Relaxed structures from a DFT study of interstitial H in amorphous In-Zn oxide (In:Zn = 1:2)

They can include metastable forms and reference structures, such as a clean host or a free molecule. Learned potentials proposed many of the starting structures, and made any amorphous part.

A periodic cell (HIn24O84Zn48, charge +1), relaxed in r2SCAN:
157
Lattice="12.6061 0 0 0 12.6061 0 0 0 12.6061" pbc="T T T"
O 4.783 4.556 0.042
Zn 4.907 8.232 0.222
Zn 4.242 12.498 0.245
O 12.55 8.416 0.291
In 8.071 9.993 0.401
O 10.216 10.292 0.505
Zn 1.209 11.889 0.495
O 9.544 5.042 0.569
Zn 11.733 6.697 0.588
In 11.844 1.542 0.934
O 12.497 4.952 0.861
Zn 8.081 3.813 0.951
O 4.211 1.769 1.085
O 6.106 9.518 1.055
Zn 2.507 2.718 1.173
Zn 8.734 0.656 1.506
In 8.621 6.792 1.478
O 1.226 1.23 1.617
O 1.858 7.157 1.743
O 7.49 2.168 1.787
O 7.16 5.37 1.867
O 0.766 10.701 1.916
O 7.863 11.506 1.942
In 5.064 5.057 2.038
O 4.811 7.187 2.029
Zn 11.343 10.961 2.02
O 10.642 0.179 2.121
O 10.675 2.776 2.116
Zn 1.403 5.298 2.084
Zn 0.705 8.752 2.086
O 4.111 11.886 2.1
Zn 5.907 11.173 2.223
O 10.623 6.791 2.332
O 2.929 4.206 2.4
In 10.98 4.711 2.5
O 8.198 8.412 2.774
Zn 2.517 11.104 2.819
Zn 4.402 1.117 2.91
Zn 3.183 7.545 3.095
In 6.182 8.345 3.149
Zn 8.697 10.283 3.336
Zn 1.317 1.092 3.573
Zn 10.702 1.49 3.621
O 0.171 4.943 3.629
O 10.693 9.981 3.581
O 5.297 3.834 3.691
Zn 10.987 8.045 3.736
O 3.014 9.416 3.662
In 6.926 2.428 3.796
O 0.373 8.251 3.999
O 6.014 10.302 3.957
O 3.051 1.771 4.236
O 5.683 0.788 4.356
O 8.954 1.673 4.425
O 1.485 11.819 4.447
O 2.823 6.186 4.527
O 12.383 1.743 4.569
In 3.314 3.958 4.578
Zn 0.865 6.486 4.676
O 10.285 4.484 4.846
O 5.353 7.849 5.051
Zn 4.388 9.688 5.095
In 1.396 9.751 5.104
O 8.694 10.799 5.206
Zn 6.293 11.687 5.312
In 12.312 3.774 5.381
Zn 9.09 0.117 5.504
O 7.238 3.314 5.677
O 10.559 7.899 5.672
Zn 9.215 3.164 5.79
Zn 9.662 6.097 5.778
In 10.605 10.12 5.76
Zn 0.141 12.581 5.795
In 3.765 0.699 5.903
O 1.738 3.664 6.039
O 4.4 11.358 6.16
In 3.801 6.87 6.265
O 10.873 12.562 6.321
O 4.323 4.631 6.44
O 0.163 5.822 6.378
O 7.874 6.489 6.418
O 2.789 8.823 6.36
In 6.383 5.046 6.489
O 12.556 10.357 6.524
Zn 6.701 8.071 6.67
O 7.462 12.555 6.654
O 1.796 0.5 6.944
Zn 11.612 7.155 7.191
O 6.487 9.863 7.16
Zn 8.132 10.757 7.218
In 6.984 1.819 7.349
Zn 1.261 2.266 7.4
O 11.947 2.823 7.389
O 4.819 1.648 7.459
O 9.092 2.471 7.614
O 5.501 6.817 7.605
Zn 10.63 1.235 7.812
O 10.222 5.821 7.757
O 9.931 10.241 7.831
In 1.45 5.051 7.857
Zn 4.845 10.443 7.928
O 2.696 6.669 8.139
O 6.512 3.828 8.238
Zn 2.05 8.621 8.17
In 4.411 3.559 8.449
Zn 10.975 4.172 8.495
Zn 8.609 6.573 8.452
Zn 2.309 12.115 8.483
O 0.063 8.073 8.55
In 12.031 10.114 8.613
O 2.309 3.311 8.718
O 8.05 8.255 9.14
O 3.906 9.038 9.071
O 1.47 10.454 9.144
O 4.127 11.732 9.247
O 12.588 4.942 9.432
In 4.529 7.1 9.421
O 7.156 1.329 9.505
Zn 9.092 9.737 9.576
O 10.867 0.559 9.681
Zn 5.211 0.657 9.7
In 7.896 3.424 9.709
O 4.472 5.107 9.984
Zn 12.599 6.856 10.048
O 1.768 0.689 10.07
O 9.913 3.741 10.134
O 7.956 5.66 10.186
O 4.495 2.353 10.331
O 10.939 9.955 10.381
Zn 12.558 0.906 10.529
Zn 2.582 2.407 10.451
In 3.138 10.276 10.598
Zn 7.544 7.597 10.847
H 2.165 0.109 10.863
Zn 10.168 2.051 10.95
Zn 7.59 0.157 11.038
O 8.314 10.927 11.028
Zn 9.652 5.425 11.242
O 1.614 6.189 11.242
Zn 6.104 5.269 11.292
O 11.087 6.751 11.279
O 5.684 7.257 11.278
In 0.288 4.392 11.483
Zn 3.231 5.042 11.522
In 10.37 11.695 11.482
O 11.986 2.503 11.645
O 7.187 3.548 11.717
O 5.795 0.339 11.788
O 2.683 11.888 11.887
O 2.113 3.446 11.978
Zn 10.819 8.734 11.951
O 9.205 0.819 12.099
O 3.245 8.853 12.066
In 5.508 2.461 12.23
O 12.209 12.46 12.187
Zn 1.782 7.699 12.442
O 8.678 8.048 12.364

A periodic cell (HIn24O84Zn48, charge +1), relaxed in HSE06:
157
Lattice="12.6061 0 0 0 12.6061 0 0 0 12.6061" pbc="T T T"
O 4.774 4.559 0.04
Zn 4.907 8.246 0.212
Zn 4.224 12.505 0.239
O 12.551 8.405 0.3
In 8.079 10 0.391
O 10.218 10.303 0.493
Zn 1.199 11.872 0.471
O 9.536 5.043 0.583
Zn 11.712 6.695 0.58
In 11.859 1.542 0.948
O 12.505 4.963 0.857
Zn 8.057 3.817 0.953
O 4.215 1.774 1.07
O 6.124 9.509 1.052
Zn 2.512 2.725 1.163
Zn 8.742 0.646 1.52
In 8.615 6.789 1.49
O 1.23 1.243 1.626
O 1.87 7.167 1.748
O 7.529 2.173 1.828
O 7.145 5.382 1.848
O 0.773 10.702 1.905
O 7.875 11.484 1.938
In 5.065 5.056 2.03
O 4.818 7.184 2.035
Zn 11.337 10.969 2.028
O 10.656 0.193 2.126
O 10.721 2.79 2.124
Zn 1.404 5.315 2.098
Zn 0.716 8.754 2.091
O 4.118 11.889 2.093
Zn 5.91 11.152 2.222
O 10.614 6.782 2.334
O 2.925 4.21 2.401
In 10.995 4.719 2.49
O 8.185 8.37 2.818
Zn 2.519 11.104 2.821
Zn 4.4 1.121 2.902
Zn 3.192 7.545 3.103
In 6.177 8.338 3.149
Zn 8.688 10.252 3.347
Zn 1.321 1.105 3.584
Zn 10.706 1.511 3.623
O 0.16 4.959 3.633
O 10.691 9.97 3.582
O 5.293 3.818 3.663
Zn 10.993 8.038 3.739
O 3.009 9.42 3.667
In 6.93 2.423 3.808
O 0.378 8.25 4.005
O 6.024 10.288 3.957
O 3.064 1.766 4.25
O 5.691 0.791 4.339
O 8.962 1.66 4.438
O 1.464 11.805 4.443
O 2.83 6.183 4.532
O 12.39 1.758 4.58
In 3.328 3.958 4.569
Zn 0.875 6.485 4.691
O 10.293 4.481 4.865
O 5.342 7.846 5.042
In 1.392 9.748 5.102
Zn 4.386 9.689 5.09
O 8.716 10.797 5.211
Zn 6.287 11.701 5.3
In 12.313 3.787 5.379
Zn 9.111 0.114 5.532
O 7.233 3.311 5.677
O 10.56 7.889 5.672
Zn 9.213 3.153 5.784
Zn 9.657 6.092 5.798
In 10.605 10.095 5.76
Zn 0.145 12.584 5.788
In 3.784 0.705 5.907
O 1.741 3.687 6.012
O 4.407 11.366 6.152
In 3.8 6.864 6.26
O 2.779 8.814 6.349
O 10.893 12.563 6.343
O 4.342 4.626 6.423
O 0.166 5.82 6.391
O 7.864 6.472 6.433
In 6.389 5.033 6.499
O 12.545 10.321 6.52
O 7.462 12.555 6.65
Zn 6.68 8.058 6.651
O 1.818 0.507 6.935
Zn 11.61 7.149 7.199
O 6.489 9.843 7.178
Zn 8.128 10.747 7.194
O 4.84 1.661 7.439
In 7.001 1.815 7.355
Zn 1.274 2.28 7.356
O 11.959 2.844 7.386
O 9.091 2.46 7.607
O 5.486 6.809 7.596
Zn 10.641 1.246 7.821
O 10.219 5.828 7.776
O 9.936 10.228 7.825
In 1.442 5.05 7.859
Zn 4.848 10.437 7.928
O 2.696 6.653 8.12
O 6.518 3.825 8.241
Zn 2.047 8.609 8.16
In 4.42 3.561 8.43
Zn 10.975 4.178 8.508
Zn 8.598 6.573 8.469
Zn 2.299 12.115 8.481
O 0.061 8.065 8.564
In 12.03 10.094 8.603
O 2.324 3.321 8.681
O 3.889 9.026 9.072
O 1.459 10.454 9.136
O 8.073 8.254 9.174
O 4.121 11.725 9.24
In 4.529 7.098 9.405
O 7.157 1.336 9.504
O 12.599 4.929 9.452
Zn 9.105 9.747 9.579
O 10.868 0.576 9.695
Zn 5.211 0.653 9.701
In 7.877 3.423 9.725
O 4.466 5.111 9.965
O 1.757 0.693 10.067
O 9.886 3.736 10.136
Zn 12.586 6.842 10.063
O 7.938 5.654 10.204
O 4.486 2.357 10.302
Zn 2.575 2.416 10.41
O 10.953 9.988 10.375
Zn 12.552 0.917 10.553
In 3.124 10.274 10.582
H 2.154 0.119 10.844
Zn 7.537 7.599 10.865
Zn 10.176 2.056 10.961
O 8.318 10.935 11.036
Zn 7.586 0.17 11.052
Zn 6.09 5.275 11.286
Zn 9.639 5.421 11.257
O 1.608 6.19 11.252
O 11.064 6.769 11.282
O 5.665 7.262 11.259
In 0.302 4.389 11.498
Zn 3.229 5.043 11.504
In 10.365 11.709 11.484
O 11.986 2.515 11.668
O 7.16 3.533 11.719
O 5.778 0.355 11.773
Zn 10.85 8.764 11.945
O 2.678 11.879 11.87
O 2.118 3.44 11.954
O 9.202 0.818 12.103
O 3.242 8.868 12.053
In 5.469 2.47 12.195
O 12.195 12.47 12.198
Zn 1.787 7.703 12.449
O 8.653 8.049 12.397

A periodic cell (HIn24O84Zn48, charge -1), relaxed in r2SCAN:
157
Lattice="12.6061 0 0 0 12.6061 0 0 0 12.6061" pbc="T T T"
O 4.801 4.571 0.066
Zn 4.926 8.216 0.231
Zn 4.092 12.564 0.255
O 12.413 8.234 0.436
In 8.063 9.992 0.407
O 9.568 5.096 0.513
O 10.204 10.304 0.499
Zn 11.559 6.522 0.559
Zn 8.149 3.814 0.944
O 12.511 4.885 0.901
In 11.953 1.458 0.986
O 4.222 1.814 1.138
O 6.103 9.519 1.074
Zn 2.535 2.81 1.217
Zn 8.75 0.67 1.519
In 8.619 6.779 1.516
O 1.906 7.178 1.742
O 1.222 1.525 1.801
O 7.515 2.195 1.81
O 0.737 10.602 1.792
O 7.192 5.334 1.896
O 7.851 11.519 1.94
Zn 11.366 10.947 2.013
O 10.655 0.157 2.15
O 10.635 2.75 2.062
In 5.081 5.074 2.067
Zn 1.414 5.334 2.087
O 4.845 7.204 2.075
Zn 0.648 8.667 2.142
O 4.081 11.914 2.129
Zn 5.87 11.194 2.195
O 2.985 4.302 2.442
O 10.571 6.672 2.446
In 11.047 4.627 2.615
Zn 2.402 11.152 2.684
O 8.206 8.419 2.796
Zn 4.393 1.115 2.94
Zn 3.195 7.579 3.119
In 6.192 8.381 3.188
Zn 8.704 10.311 3.321
Zn 10.692 1.511 3.607
O 2.988 9.474 3.62
O 10.687 9.943 3.567
Zn 1.326 1.169 3.666
O 0.244 4.899 3.689
In 6.938 2.481 3.815
O 5.33 3.91 3.766
Zn 10.966 8.007 3.755
O 6.012 10.345 3.95
O 0.353 8.218 4.045
O 3.084 1.827 4.265
O 5.713 0.837 4.356
O 8.961 1.69 4.449
O 1.364 11.821 4.35
O 12.331 1.762 4.616
In 3.32 4.003 4.633
O 2.842 6.236 4.577
Zn 0.885 6.471 4.725
O 10.33 4.448 4.898
O 5.363 7.912 5.096
Zn 4.354 9.747 5.067
In 1.381 9.789 5.068
O 8.707 10.825 5.195
Zn 6.289 11.743 5.29
Zn 9.123 0.139 5.534
In 12.371 3.734 5.486
O 7.267 3.341 5.714
O 10.535 7.874 5.695
Zn 0.131 0.017 5.812
Zn 9.239 3.143 5.847
Zn 9.659 6.067 5.79
In 10.59 10.09 5.751
In 3.753 0.76 5.943
O 1.776 3.643 6.135
O 4.422 11.412 6.137
In 3.825 6.925 6.318
O 2.788 8.864 6.319
O 0.166 5.816 6.418
O 7.868 6.503 6.425
O 10.874 12.57 6.386
O 4.33 4.692 6.481
In 6.38 5.063 6.523
O 12.522 10.32 6.49
O 7.467 12.582 6.645
Zn 6.694 8.102 6.746
O 1.805 0.532 6.836
Zn 11.6 7.144 7.221
O 6.49 9.9 7.218
Zn 8.13 10.793 7.213
In 6.963 1.826 7.373
O 4.821 1.719 7.46
O 11.944 2.795 7.461
Zn 1.248 2.2 7.729
O 9.078 2.448 7.667
O 5.504 6.857 7.682
O 10.216 5.786 7.76
O 9.914 10.238 7.824
Zn 10.635 1.216 7.898
In 1.491 5.076 7.879
Zn 4.829 10.517 7.931
Zn 2.044 8.68 8.132
O 2.688 6.742 8.171
O 6.522 3.841 8.274
Zn 8.601 6.548 8.443
In 4.427 3.6 8.52
Zn 10.998 4.165 8.533
Zn 2.28 12.192 8.48
O 0.04 8.069 8.568
In 12.018 10.114 8.609
O 2.379 3.46 8.825
O 3.897 9.114 9.048
O 1.456 10.49 8.957
O 8.063 8.236 9.133
O 4.088 11.795 9.224
O 1.453 1.042 9.497
O 7.13 1.316 9.53
O 12.594 4.929 9.458
In 4.512 7.201 9.518
Zn 9.075 9.737 9.569
In 7.921 3.385 9.725
O 10.824 0.517 9.753
Zn 5.183 0.643 9.793
O 4.503 5.18 10.02
Zn 0.024 6.839 10.071
O 9.936 3.703 10.163
O 7.973 5.633 10.154
O 4.481 2.359 10.383
O 10.902 9.942 10.376
Zn 2.56 2.23 10.479
Zn 0.012 0.8 10.607
In 3.005 10.276 10.595
Zn 7.62 7.577 10.857
Zn 10.213 2.029 11.014
O 8.273 10.918 11.03
Zn 7.551 0.158 11.087
Zn 9.661 5.419 11.188
O 11.053 6.772 11.222
Zn 6.122 5.274 11.301
O 1.573 6.15 11.301
O 5.784 7.256 11.311
H 1.049 9.775 11.417
In 0.328 4.321 11.502
Zn 3.232 5.016 11.505
In 10.329 11.7 11.463
O 12.015 2.441 11.704
O 7.202 3.551 11.73
O 5.771 0.354 11.856
O 3.339 8.6 11.852
O 2.67 11.848 11.899
O 2.165 3.4 11.965
Zn 10.833 8.727 11.964
O 9.166 0.815 12.125
O 12.202 12.373 12.21
In 5.516 2.475 12.276
Zn 1.714 7.748 12.434
O 8.693 8.046 12.407
Zn 0.984 11.009 12.504

A periodic cell (HIn24O84Zn48, charge -1), relaxed in HSE06:
157
Lattice="12.6061 0 0 0 12.6061 0 0 0 12.6061" pbc="T T T"
O 4.794 4.573 0.06
Zn 4.932 8.234 0.227
Zn 4.091 12.557 0.25
O 12.424 8.235 0.44
In 8.08 10.001 0.394
O 9.553 5.096 0.522
O 10.213 10.312 0.482
Zn 11.547 6.535 0.558
Zn 8.116 3.821 0.938
O 12.517 4.906 0.898
In 11.969 1.464 0.994
O 4.228 1.816 1.119
O 6.135 9.507 1.078
Zn 2.543 2.81 1.209
Zn 8.763 0.66 1.531
In 8.612 6.775 1.526
O 1.226 1.534 1.81
O 7.561 2.201 1.847
O 1.907 7.179 1.761
O 0.744 10.61 1.79
O 7.173 5.348 1.873
O 7.872 11.496 1.936
Zn 11.363 10.953 2.018
O 10.685 2.763 2.074
In 5.078 5.07 2.057
Zn 1.415 5.341 2.104
O 4.851 7.197 2.082
Zn 0.664 8.678 2.145
O 4.095 11.91 2.118
O 10.675 0.172 2.152
Zn 5.883 11.173 2.198
O 2.985 4.301 2.444
O 10.563 6.662 2.442
In 11.061 4.637 2.608
Zn 2.412 11.146 2.693
O 8.198 8.371 2.848
Zn 4.396 1.116 2.928
Zn 3.204 7.577 3.124
In 6.19 8.372 3.181
Zn 8.693 10.276 3.333
Zn 10.701 1.529 3.61
O 2.984 9.473 3.63
O 10.684 9.931 3.564
Zn 1.333 1.18 3.677
O 5.33 3.89 3.736
O 0.233 4.91 3.694
In 6.949 2.473 3.821
Zn 10.972 7.998 3.752
O 0.357 8.22 4.05
O 6.027 10.328 3.952
O 5.736 0.832 4.316
O 3.102 1.816 4.277
O 1.365 11.812 4.36
O 8.975 1.672 4.465
O 12.341 1.772 4.627
In 3.335 3.997 4.625
O 2.844 6.228 4.579
Zn 0.89 6.471 4.736
O 10.338 4.442 4.913
O 5.351 7.905 5.079
Zn 4.357 9.747 5.063
In 1.379 9.785 5.071
O 8.73 10.815 5.203
Zn 6.278 11.764 5.273
In 12.374 3.741 5.484
Zn 9.147 0.128 5.564
O 7.264 3.332 5.71
O 10.536 7.856 5.69
In 10.587 10.052 5.748
Zn 0.133 0.02 5.809
Zn 9.238 3.13 5.842
Zn 9.655 6.057 5.809
In 3.747 0.751 5.952
O 1.778 3.66 6.111
O 4.43 11.416 6.13
In 3.821 6.916 6.303
O 2.784 8.858 6.314
O 0.167 5.811 6.428
O 7.857 6.482 6.436
O 10.894 12.582 6.417
O 4.349 4.686 6.459
In 6.386 5.043 6.525
O 12.507 10.286 6.479
O 7.467 12.576 6.639
Zn 6.672 8.087 6.704
O 1.815 0.535 6.839
Zn 11.598 7.135 7.228
O 6.486 9.87 7.246
Zn 8.117 10.773 7.186
O 4.836 1.729 7.424
In 6.973 1.816 7.374
O 11.946 2.822 7.459
Zn 1.242 2.203 7.714
O 9.066 2.446 7.667
O 5.492 6.847 7.658
O 10.208 5.797 7.78
O 9.916 10.222 7.814
Zn 10.634 1.234 7.911
In 1.486 5.071 7.873
Zn 4.824 10.5 7.941
O 2.691 6.723 8.143
Zn 2.043 8.671 8.128
O 6.522 3.835 8.271
In 4.431 3.589 8.496
Zn 8.585 6.553 8.459
Zn 2.263 12.197 8.499
Zn 11 4.179 8.551
O 0.038 8.062 8.575
In 12.017 10.097 8.594
O 2.391 3.463 8.788
O 1.441 10.488 8.942
O 3.871 9.09 9.078
O 8.085 8.237 9.174
O 4.079 11.782 9.215
O 1.429 1.057 9.49
O 7.126 1.319 9.522
O 0.004 4.922 9.477
In 4.521 7.182 9.477
Zn 9.09 9.747 9.572
In 7.905 3.382 9.728
O 10.812 0.543 9.772
Zn 5.18 0.624 9.799
O 4.496 5.173 9.995
Zn 0.015 6.832 10.083
O 9.907 3.706 10.165
O 7.948 5.63 10.171
O 4.468 2.352 10.35
Zn 2.548 2.248 10.45
O 10.918 9.977 10.365
Zn 12.602 0.825 10.611
In 2.972 10.269 10.599
Zn 7.597 7.582 10.879
Zn 10.217 2.045 11.036
O 8.283 10.93 11.037
Zn 7.557 0.174 11.094
Zn 9.643 5.423 11.201
O 11.038 6.786 11.229
Zn 6.108 5.277 11.286
O 1.579 6.161 11.305
O 5.745 7.263 11.284
H 1.029 9.801 11.388
In 0.34 4.331 11.519
Zn 3.232 5.019 11.487
In 10.333 11.718 11.465
O 12.015 2.464 11.725
O 7.176 3.53 11.721
O 5.763 0.367 11.838
O 3.318 8.685 11.938
O 2.67 11.867 11.871
O 2.166 3.403 11.951
Zn 10.882 8.761 11.951
O 9.166 0.817 12.133
In 5.476 2.482 12.234
O 12.195 12.395 12.214
O 8.659 8.044 12.437
Zn 1.729 7.743 12.455
Zn 0.991 11.04 12.507

A periodic cell (HIn24O84Zn48, charge +1), relaxed in r2SCAN:
157
Lattice="12.6061 0 0 0 12.6061 0 0 0 12.6061" pbc="T T T"
O 4.748 4.451 0.054
Zn 4.891 8.215 0.12
Zn 4.769 11.486 0.135
O 12.529 8.396 0.276
O 5.84 9.877 0.441
In 7.948 10.015 0.358
Zn 1.35 11.869 0.377
O 9.499 5.081 0.507
O 10.16 10.295 0.483
Zn 11.67 6.686 0.555
In 11.873 1.507 0.93
Zn 8.07 3.832 0.86
O 12.475 4.966 0.855
O 4.165 1.796 1.177
Zn 2.434 2.784 1.189
H 4.034 0.777 1.279
Zn 8.779 0.662 1.438
In 8.553 6.815 1.395
O 1.25 1.254 1.611
O 7.559 2.191 1.72
O 1.911 7.181 1.684
O 7.154 5.349 1.912
O 0.823 10.746 1.881
Zn 11.391 10.954 1.934
O 7.85 11.557 1.904
In 5.057 5.069 2.012
O 4.875 7.269 1.994
Zn 0.773 8.802 2.015
O 4.171 12.063 1.979
O 10.66 0.17 2.114
O 10.698 2.786 2.086
Zn 1.383 5.346 2.067
O 10.53 6.784 2.321
O 2.921 4.256 2.425
O 7.996 8.612 2.426
In 10.979 4.716 2.524
Zn 6.023 11.8 2.61
Zn 2.639 11.212 2.756
Zn 4.569 1.706 3.117
Zn 3.198 7.583 3.062
Zn 8.74 10.35 3.233
In 6.134 8.418 3.259
Zn 1.351 1.094 3.548
O 5.255 3.606 3.538
O 10.689 9.969 3.506
Zn 10.747 1.51 3.59
O 0.186 4.95 3.633
O 3.021 9.47 3.583
In 7.153 2.501 3.746
Zn 11.037 8.043 3.675
O 0.396 8.259 3.924
O 5.932 10.37 3.931
O 6.004 0.702 4.004
O 3.046 1.842 4.302
O 1.59 11.879 4.434
O 12.412 1.742 4.549
O 9.053 1.751 4.466
O 2.846 6.246 4.518
In 3.251 4.03 4.642
Zn 0.877 6.511 4.664
O 10.305 4.488 4.853
In 1.369 9.81 5.005
O 5.349 7.918 5.123
Zn 4.319 9.729 5.099
O 8.68 10.822 5.128
Zn 9.092 0.13 5.447
In 12.35 3.751 5.413
Zn 6.264 11.684 5.385
O 7.25 3.394 5.648
O 10.555 7.891 5.603
Zn 9.639 6.106 5.746
In 10.573 10.1 5.695
Zn 0.09 0.038 5.789
Zn 9.239 3.214 5.872
In 3.501 0.677 5.977
O 1.734 3.644 6.126
O 4.385 11.433 6.112
O 0.175 5.838 6.348
In 3.815 6.927 6.296
O 2.739 8.861 6.281
O 10.831 12.57 6.329
O 4.339 4.712 6.392
O 7.867 6.543 6.429
O 12.518 10.349 6.445
O 7.477 0.007 6.609
In 6.387 5.107 6.554
O 1.649 0.503 6.936
Zn 6.73 8.132 6.95
Zn 11.604 7.154 7.138
O 6.481 9.986 7.128
Zn 8.157 10.834 7.197
O 4.75 1.723 7.313
In 6.903 1.843 7.309
O 11.88 2.794 7.392
O 9.024 2.487 7.665
O 10.23 5.806 7.707
O 5.475 6.847 7.7
Zn 10.568 1.214 7.842
Zn 1.146 2.21 7.77
O 9.904 10.21 7.777
In 1.443 5.076 7.85
Zn 4.816 10.525 7.895
O 2.661 6.726 8.133
Zn 2.002 8.658 8.09
O 6.461 3.816 8.236
Zn 8.641 6.54 8.436
In 4.369 3.553 8.454
Zn 10.95 4.161 8.485
O 0.023 8.065 8.513
In 11.977 10.099 8.556
Zn 2.177 12.155 8.556
O 2.326 3.448 8.806
O 3.9 9.091 8.938
O 7.993 8.25 9.019
O 1.397 10.436 9.1
O 4.041 11.785 9.184
O 12.539 4.928 9.407
O 7.082 1.305 9.463
In 4.405 7.156 9.521
Zn 9.05 9.719 9.54
O 1.437 1.028 9.554
O 10.781 0.511 9.699
In 7.896 3.387 9.667
Zn 5.175 0.593 9.772
O 4.447 5.116 9.979
Zn 12.559 6.834 10.011
O 9.906 3.722 10.132
O 7.972 5.634 10.116
O 4.447 2.302 10.337
O 10.903 9.921 10.337
Zn 2.538 2.245 10.475
In 3.066 10.23 10.505
Zn 12.527 0.841 10.553
Zn 7.531 7.57 10.753
Zn 10.158 2.035 10.944
Zn 7.605 0.145 10.972
O 8.31 10.924 10.958
Zn 9.646 5.425 11.186
O 1.552 6.087 11.217
O 11.048 6.778 11.246
Zn 6.053 5.198 11.253
O 5.731 7.165 11.277
In 10.36 11.667 11.446
In 0.264 4.342 11.462
Zn 3.196 4.941 11.469
O 3.274 8.474 11.635
O 11.951 2.473 11.666
O 7.126 3.51 11.664
O 5.827 0.276 11.804
Zn 10.767 8.738 11.937
O 2.086 3.371 11.969
O 2.939 11.596 12.013
O 9.199 0.794 12.074
In 5.474 2.35 12.214
O 12.251 12.398 12.19
O 8.619 8.077 12.284
Zn 1.73 7.633 12.369

A periodic cell (HIn24O84Zn48, charge +1), relaxed in HSE06:
157
Lattice="12.6061 0 0 0 12.6061 0 0 0 12.6061" pbc="T T T"
O 4.745 4.46 0.049
Zn 4.88 8.249 0.107
Zn 4.751 11.494 0.118
O 12.502 8.37 0.309
In 7.958 10.037 0.348
Zn 1.333 11.785 0.31
O 5.857 9.898 0.443
O 9.489 5.1 0.507
Zn 11.624 6.662 0.548
O 10.162 10.317 0.47
In 11.904 1.514 0.943
Zn 8.055 3.844 0.863
O 12.483 4.97 0.858
O 4.185 1.797 1.171
Zn 2.451 2.791 1.178
H 4.049 0.785 1.277
Zn 8.796 0.657 1.449
In 8.55 6.816 1.413
O 1.251 1.312 1.648
O 1.901 7.179 1.707
O 7.609 2.204 1.758
O 0.827 10.735 1.85
O 7.137 5.369 1.887
Zn 11.387 10.965 1.942
O 7.861 11.544 1.907
In 5.061 5.065 2.005
O 4.872 7.267 1.996
Zn 0.763 8.793 2.034
O 4.162 12.062 1.961
O 10.686 0.189 2.112
O 10.733 2.801 2.087
Zn 1.385 5.348 2.086
O 10.515 6.759 2.343
O 2.934 4.26 2.431
In 11 4.715 2.537
O 7.999 8.581 2.476
Zn 6.016 11.785 2.599
Zn 2.623 11.214 2.75
Zn 4.573 1.721 3.116
Zn 3.199 7.587 3.063
In 6.12 8.426 3.229
Zn 8.736 10.328 3.245
O 5.27 3.609 3.527
O 10.694 9.962 3.509
Zn 1.356 1.118 3.574
Zn 10.752 1.532 3.587
O 0.184 4.954 3.646
O 3.01 9.476 3.588
Zn 11.034 8.036 3.682
In 7.161 2.471 3.756
O 0.395 8.26 3.945
O 5.936 10.361 3.928
O 6.003 0.695 3.986
O 3.069 1.836 4.328
O 1.537 11.86 4.418
O 9.059 1.718 4.473
O 2.842 6.24 4.517
O 12.41 1.76 4.566
In 3.255 4.028 4.635
Zn 0.876 6.508 4.684
O 10.317 4.473 4.873
In 1.37 9.805 5.014
O 5.341 7.909 5.087
Zn 4.316 9.739 5.084
O 8.71 10.808 5.141
In 12.352 3.757 5.424
Zn 6.251 11.705 5.375
Zn 9.118 0.118 5.492
O 7.251 3.362 5.644
O 10.552 7.877 5.608
In 10.583 10.072 5.7
Zn 0.099 0.046 5.78
Zn 9.642 6.093 5.762
Zn 9.242 3.185 5.863
In 3.529 0.693 6.003
O 1.736 3.665 6.108
O 4.382 11.442 6.104
In 3.809 6.912 6.27
O 2.747 8.855 6.277
O 4.355 4.698 6.364
O 0.17 5.833 6.369
O 7.851 6.512 6.405
O 10.859 12.571 6.361
In 6.391 5.068 6.53
O 12.513 10.303 6.451
O 7.476 12.594 6.615
Zn 6.683 8.105 6.783
O 1.676 0.504 6.927
O 6.468 9.943 7.107
Zn 11.593 7.144 7.156
Zn 8.146 10.784 7.167
O 4.783 1.724 7.314
In 6.932 1.826 7.325
O 11.887 2.819 7.402
O 5.477 6.831 7.641
O 9.024 2.474 7.66
O 10.205 5.821 7.733
Zn 1.147 2.207 7.757
In 1.441 5.069 7.849
O 9.912 10.195 7.774
Zn 10.579 1.224 7.859
Zn 4.816 10.495 7.891
O 2.675 6.7 8.102
Zn 2.008 8.634 8.087
O 6.47 3.812 8.226
In 4.385 3.543 8.44
Zn 8.598 6.565 8.437
Zn 10.947 4.179 8.504
O 0.029 8.052 8.526
In 11.983 10.075 8.55
Zn 2.17 12.155 8.564
O 2.347 3.448 8.77
O 3.892 9.057 8.962
O 8.015 8.263 9.076
O 1.396 10.429 9.094
O 4.045 11.763 9.168
O 12.556 4.917 9.428
In 4.455 7.126 9.447
O 1.421 1.038 9.54
O 7.085 1.318 9.467
Zn 9.074 9.732 9.552
O 10.777 0.538 9.722
In 7.875 3.395 9.679
Zn 5.172 0.579 9.773
O 4.453 5.11 9.955
Zn 12.546 6.821 10.028
O 9.873 3.727 10.134
O 7.931 5.636 10.13
O 4.44 2.297 10.314
O 10.929 9.959 10.337
Zn 2.532 2.257 10.445
In 3.056 10.222 10.493
Zn 12.522 0.867 10.559
Zn 7.51 7.587 10.784
Zn 7.609 0.166 10.986
Zn 10.166 2.055 10.968
O 8.323 10.943 10.966
Zn 6.048 5.212 11.25
Zn 9.618 5.437 11.187
O 1.553 6.099 11.229
O 11.021 6.799 11.242
O 5.684 7.186 11.244
In 10.362 11.692 11.447
In 0.285 4.346 11.481
Zn 3.202 4.956 11.45
O 11.958 2.491 11.686
O 7.107 3.498 11.668
O 3.22 8.582 11.745
O 5.817 0.292 11.79
Zn 10.795 8.77 11.936
O 2.1 3.377 11.951
O 2.935 11.631 11.955
O 9.2 0.802 12.083
In 5.444 2.36 12.181
O 12.252 12.415 12.189
O 8.584 8.088 12.325
Zn 1.715 7.632 12.396
